Relaxed surfaces of YMgO (Cmce)

Miller indices refer to the conventional cell with roughly a = 15.9 Å, b = 5.7 Å, c = 5.7 Å. A slab's termination, or an adsorbate's site, needn't be the most stable one. Unless it was free, the lattice is the bulk crystal's, which may come from another functional.

A (100) slab (4 Mg, 4 O and 4 Y atoms), relaxed in RPBE with the first 2 atoms held:
12
Lattice="5.713 0 0 0 5.7291 0 0 0 20.3321" pbc="T T F"
Y 2.856 0 9.712
Y 0 2.865 9.712
Y 0 0 7.686
Y 2.856 2.865 7.686
O 1.428 1.43 8.6
O 4.284 1.434 8.6
O 1.429 4.295 8.6
O 4.285 4.299 8.6
Mg 1.303 0.793 12.683
Mg 4.159 2.072 12.683
Mg 1.554 3.657 12.683
Mg 4.41 4.936 12.683

A (100) slab with N added as an adsorbate (4 Mg, 1 N, 4 O and 4 Y atoms), relaxed in RPBE with the first 4 atoms held:
13
Lattice="5.713 0 0 0 5.7291 0 0 0 20.3321" pbc="T T F"
Mg 1.303 0.793 6.399
Mg 4.159 2.072 6.399
Mg 1.554 3.657 6.399
Mg 4.41 4.936 6.399
Y 2.733 0.203 9.616
Y 0.084 2.864 9.61
O 4.268 4.402 9.992
O 4.265 1.538 10.55
O 1.408 4.396 10.558
O 1.407 1.534 10.739
Y 3.05 3.184 11.599
Y 5.475 5.617 11.598
N 4.247 4.416 12.815

A (100) slab with N added as an adsorbate (4 Mg, 1 N, 4 O and 4 Y atoms), relaxed in RPBE with the first 8 atoms held:
13
Lattice="5.713 0 0 0 5.7291 0 0 0 20.3321" pbc="T T F"
Y 0 0 6.436
Y 2.856 2.865 6.436
O 1.428 1.43 7.35
O 4.284 1.434 7.35
O 1.429 4.295 7.35
O 4.285 4.299 7.35
Y 2.856 0 8.462
Y 0 2.865 8.462
N 5.704 2.892 10.726
Mg 1.052 1.138 11.315
Mg 3.958 1.838 11.308
Mg 1.733 3.944 11.315
Mg 4.65 4.648 11.28

A (100) slab (4 Mg, 4 O and 4 Y atoms), relaxed in RPBE with the first 4 atoms held:
12
Lattice="5.713 0 0 0 5.7291 0 0 0 20.3321" pbc="T T F"
Mg 1.303 0.793 6.399
Mg 4.159 2.072 6.399
Mg 1.554 3.657 6.399
Mg 4.41 4.936 6.399
Y 5.708 2.778 9.383
Y 2.853 5.639 9.381
O 1.423 1.341 10.495
O 4.279 1.345 10.502
O 1.425 4.206 10.501
O 4.281 4.21 10.506
Y 2.851 2.774 11.416
Y 5.71 5.642 11.416

A (311) slab (16 Mg, 16 O and 16 Y atoms), relaxed in r2SCAN:
48
Lattice="7.9787 0 0 -2.0123 9.925 0 0 0 27.1274" pbc="T T F"
Mg -0.254 2.441 7.492
O 2.025 6.886 8.004
O 6.005 6.935 8.028
Mg 4.896 1.739 8.355
Y 0.038 7.67 8.529
Y 4 7.652 8.563
Mg 2.049 1.225 8.926
Y 1.996 4.879 8.949
Y 6.035 4.94 8.971
O 4.007 5.681 9.525
O 0.04 5.735 9.562
Mg 7.28 0.607 9.819
Mg 2.137 9.851 10.623
O 2.018 4.603 11.156
O 6.018 4.625 11.182
Mg -0.693 9.151 11.577
Y 0.036 5.443 11.782
Y 4.012 5.429 11.764
Y 2.016 2.589 12.148
Y 6.015 2.607 12.164
Mg 4.415 8.8 12.218
O 4.015 3.425 12.746
O 0.033 3.439 12.766
Mg 1.624 8.167 13.12
Mg 6.402 7.48 14.007
O 2.026 2.283 14.361
O 6.023 2.297 14.381
Mg 3.61 6.847 14.91
Y 0.043 3.133 14.979
Y 4.023 3.116 14.963
Y 2.023 0.28 15.345
Y 6.026 0.294 15.363
Mg 0.74 6.497 15.55
O 4.02 1.097 15.945
O 0.042 1.12 15.971
Mg 5.889 5.796 16.504
Mg 2.758 5.115 17.308
O 6.031 0.041 17.602
O 0.007 9.912 17.565
Y 0.064 0.843 18.178
Y 4.002 0.782 18.156
Mg 0.01 4.497 18.201
Y 0.009 7.978 18.598
Y 4.026 7.996 18.564
Mg 5.142 3.983 18.772
O 2.021 8.713 19.099
O 6.001 8.761 19.123
Mg 2.313 3.281 19.635

A (311) slab (24 Mg, 24 O and 24 Y atoms), relaxed in r2SCAN:
72
Lattice="7.9787 0 0 -2.0123 9.925 0 0 0 33.4927" pbc="T T F"
Mg -0.269 2.5 7.393
O 2.014 6.865 8.028
O 5.995 6.907 8.05
Mg 4.86 1.768 8.238
Y 0.026 7.64 8.545
Y 3.993 7.625 8.585
Mg 2.009 1.251 8.858
Y 1.984 4.859 8.968
Y 6.025 4.914 8.993
O 3.997 5.654 9.549
O 0.028 5.71 9.589
Mg 7.238 0.664 9.719
Mg 2.089 9.914 10.526
O 2.006 4.566 11.175
O 6.004 4.59 11.204
Mg -0.758 9.171 11.512
Y 0.023 5.402 11.815
Y 3.998 5.393 11.789
Mg 4.354 8.832 12.061
Y 2.011 2.553 12.161
Y 6.002 2.568 12.174
O 0.025 3.385 12.776
O 4.003 3.382 12.766
Mg 1.612 8.21 12.994
Mg 6.205 7.52 13.9
O 2.024 2.224 14.372
O 6.01 2.233 14.379
Mg 3.41 6.764 14.901
Y 0.031 3.058 14.989
Y 4.015 3.059 14.987
Y 2.035 0.212 15.344
Y 6.018 0.21 15.332
Mg 0.557 6.494 15.296
O 0.036 1.033 15.942
O 4.028 1.041 15.949
Mg 5.794 5.769 16.268
Mg 2.255 5.068 17.225
O 4.021 9.796 17.543
O 0.034 9.804 17.551
Y 0.048 0.7 18.149
Y 4.043 0.702 18.161
Mg -0.487 4.343 18.197
Y 0.039 7.779 18.503
Y 4.035 7.778 18.505
Mg 4.639 4.073 18.592
O 2.039 8.604 19.113
O 6.025 8.613 19.121
Mg 1.845 3.317 19.593
Mg 6.437 2.627 20.498
O 0.046 7.452 20.717
O 4.046 7.455 20.726
Y 2.047 8.269 21.318
Y 6.038 8.284 21.332
Mg 3.695 2.005 21.431
Y 0.048 5.435 21.678
Y 4.051 5.444 21.704
Mg 0.829 1.666 21.98
O 2.045 6.247 22.289
O 6.043 6.271 22.318
Mg 5.96 0.923 22.967
Mg 2.824 0.248 23.773
O 0.042 5.127 23.903
O 4.053 5.183 23.944
Y 2.024 5.923 24.5
Y 6.065 5.978 24.525
Mg -1.938 9.586 24.635
Y 0.044 3.197 24.947
Y 4.056 3.212 24.908
Mg 3.189 9.069 25.255
O 2.054 3.93 25.443
O 6.035 3.972 25.465
Mg 0.339 8.337 26.1

A (100) slab (8 Mg, 8 O and 8 Y atoms), relaxed in r2SCAN with the first 10 atoms held:
24
Lattice="5.6335 0 0 0 5.6501 0 0 0 28.2058" pbc="T T F"
O 1.406 1.413 11.609
O 4.223 1.413 11.609
O 1.411 4.238 11.609
O 4.228 4.238 11.609
Y 0 0 12.638
Y 2.817 2.825 12.638
Mg 3.852 0.985 15.568
Mg 1.036 1.84 15.568
Mg 4.598 3.81 15.568
Mg 1.781 4.666 15.568
Mg 1.329 0.754 7.557
Mg 4.146 2.071 7.557
Mg 1.488 3.579 7.557
Mg 4.304 4.896 7.557
Y 2.817 0 10.594
Y 0 2.825 10.594
Y 0 0 18.403
Y 2.817 2.825 18.403
O 1.407 1.414 19.513
O 4.224 1.411 19.513
O 1.409 4.239 19.513
O 4.226 4.236 19.513
Y 2.817 0 20.441
Y 0 2.825 20.441

A (111) slab (20 Mg, 20 O and 20 Y atoms), relaxed in r2SCAN:
60
Lattice="7.9787 0 0 1.9888 8.1655 0 0 0 34.5682" pbc="T T F"
Mg 9.629 7.022 7.872
O 7.971 2.815 8.581
O 3.991 2.894 8.594
Mg 6.885 6.89 8.629
Y 1.967 3.701 8.718
Y 6.002 3.708 8.766
Mg 3.96 6.603 9.632
Y 7.971 1.42 10.284
Y 3.989 1.478 10.297
O 1.983 2.422 10.495
O 5.991 2.436 10.516
Mg 9.039 6.273 10.823
Mg 6.2 6.361 11.585
O 3.993 2.122 12.441
O 7.982 2.091 12.442
Y 1.987 3.105 12.632
Y 5.999 3.111 12.646
Mg 3.422 6.23 12.678
Mg 8.169 5.895 13.755
Y 3.998 0.711 14.177
Y 7.991 0.724 14.204
O 2.01 1.73 14.384
O 5.993 1.715 14.383
Mg 5.338 5.613 14.95
Mg 2.497 5.635 15.585
O 4.016 1.352 16.316
O 8.004 1.378 16.329
Y 2.028 2.371 16.524
Y 6.004 2.372 16.519
Mg 7.699 5.413 16.71
Mg 4.328 5.071 17.858
Y 2.02 8.113 18.044
Y 6.023 8.112 18.049
O 2.033 0.94 18.239
O 6.022 0.966 18.252
Mg 1.551 4.849 18.983
Mg 6.689 4.871 19.618
O 4.045 0.604 20.185
O 8.027 0.588 20.185
Y 2.047 1.594 20.364
Y 6.04 1.607 20.391
Mg 3.858 4.589 20.813
Mg 8.605 4.254 21.89
Y 2.061 7.379 21.937
Y 6.028 7.373 21.922
O 2.055 0.228 22.126
O 6.045 0.196 22.127
Mg 5.826 4.123 22.984
Mg 2.988 4.211 23.745
O 6.036 8.049 24.052
O 2.065 8.062 24.074
Y 6.049 0.84 24.271
Y 2.067 0.898 24.284
Mg 8.066 3.881 24.936
Y 6.024 6.776 25.802
Mg 5.142 3.594 25.939
Y 2.081 6.783 25.85
O 8.035 7.59 25.974
O 4.056 7.669 25.988
Mg 2.397 3.462 26.696
